Relaxed surfaces of Ti3Os3Hf2Ni2 (Pmma)

Miller indices refer to the conventional cell with roughly a = 4.3 Å, b = 3.1 Å, c = 22.8 Å. A slab's termination, or an adsorbate's site, needn't be the most stable one. Unless it was free, the lattice is the bulk crystal's, which may come from another functional.

A (001) slab (4 Hf, 4 Ni, 6 Os and 6 Ti atoms), relaxed in RPBE with the first 12 atoms held:
20
Lattice="3.1381 0 0 0 4.353 0 0 0 35.8581" pbc="T T F"
Hf 0 3.265 12.452
Ni 1.569 1.088 12.929
Ti 0 1.088 14.926
Os 1.569 3.265 14.87
Os 1.569 1.088 17.104
Ti 0 3.265 17.093
Ti 0 1.088 19.308
Os 1.569 3.265 19.302
Os 1.569 1.088 21.508
Ti 0 3.265 21.502
Ti 0 1.088 23.717
Os 1.569 3.265 23.706
Hf 1.569 3.265 7.602
Ni 0 1.088 8.061
Ni 0 3.265 9.686
Hf 1.569 1.088 10.242
Ti 0 3.265 25.896
Os 1.569 1.088 25.952
Ni 1.569 3.265 27.904
Hf 0 1.088 28.262

A (001) slab with O added as an adsorbate (8 Hf, 8 Ni, 1 O, 12 Os and 12 Ti atoms), relaxed in RPBE with the first 32 atoms held:
41
Lattice="3.1381 4.353 0 -3.1381 4.353 0 0 0 35.8581" pbc="T T F"
Hf -1.569 3.265 6.352
Hf 1.569 3.265 6.352
Ni 0 1.088 6.811
Ni 0 5.441 6.811
Ni 0 3.265 8.436
Ni 0 7.618 8.436
Hf -1.569 5.441 8.992
Hf 1.569 5.441 8.992
Hf 0 3.265 11.202
Hf 0 7.618 11.202
Ni -1.569 5.441 11.679
Ni 1.569 5.441 11.679
Os -1.569 3.265 13.62
Os 1.569 3.265 13.62
Ti 0 1.088 13.676
Ti 0 5.441 13.676
Ti 0 3.265 15.843
Ti 0 7.618 15.843
Os -1.569 5.441 15.854
Os 1.569 5.441 15.854
Ti 0 1.088 18.058
Os -1.569 3.265 18.052
Os 1.569 3.265 18.052
Ti 0 5.441 18.058
Ti 0 3.265 20.252
Os -1.569 5.441 20.258
Os 1.569 5.441 20.258
Ti 0 7.618 20.252
Ti 0 1.088 22.467
Os -1.569 3.265 22.456
Os 1.569 3.265 22.456
Ti 0 5.441 22.467
Ti 0.005 3.269 24.646
Ti -0.005 7.622 24.646
Os 1.569 5.434 24.67
Os -1.569 5.457 24.699
Ni -1.568 3.252 26.547
Ni 1.569 3.427 26.682
Hf 0.04 1.182 27.06
Hf -0.039 5.536 27.059
O -1.568 6.263 28.16

A (001) slab with O added as an adsorbate (8 Hf, 8 Ni, 1 O, 12 Os and 12 Ti atoms), relaxed in RPBE with the first 32 atoms held:
41
Lattice="3.1381 4.353 0 -3.1381 4.353 0 0 0 35.8581" pbc="T T F"
Hf 0 1.088 6.346
Hf 0 5.441 6.346
Ni -1.569 3.265 6.704
Ni 1.569 3.265 6.704
Ti 0 3.265 8.712
Os -1.569 5.441 8.656
Os 1.569 5.441 8.656
Ti 0 7.618 8.712
Ti 0 1.088 10.892
Os -1.569 3.265 10.902
Os 1.569 3.265 10.902
Ti 0 5.441 10.892
Ti 0 3.265 13.106
Os -1.569 5.441 13.1
Os 1.569 5.441 13.1
Ti 0 7.618 13.106
Ti 0 1.088 15.3
Os -1.569 3.265 15.306
Os 1.569 3.265 15.306
Ti 0 5.441 15.3
Ti 0 3.265 17.515
Os -1.569 5.441 17.504
Os 1.569 5.441 17.504
Ti 0 7.618 17.515
Ti 0 1.088 19.682
Os -1.569 3.265 19.738
Os 1.569 3.265 19.738
Ti 0 5.441 19.682
Ni -1.569 5.441 21.679
Ni 1.569 5.441 21.679
Hf 0 3.265 22.157
Hf 0 7.618 22.157
Hf -1.58 5.447 24.371
Hf 1.58 5.447 24.371
Ni 0 3.247 24.872
Ni 0 7.647 24.911
Ni 0 5.408 26.43
Ni 0 1.213 26.581
Hf -1.596 3.344 27.056
Hf 1.596 3.344 27.056
O 0 8.331 28.176
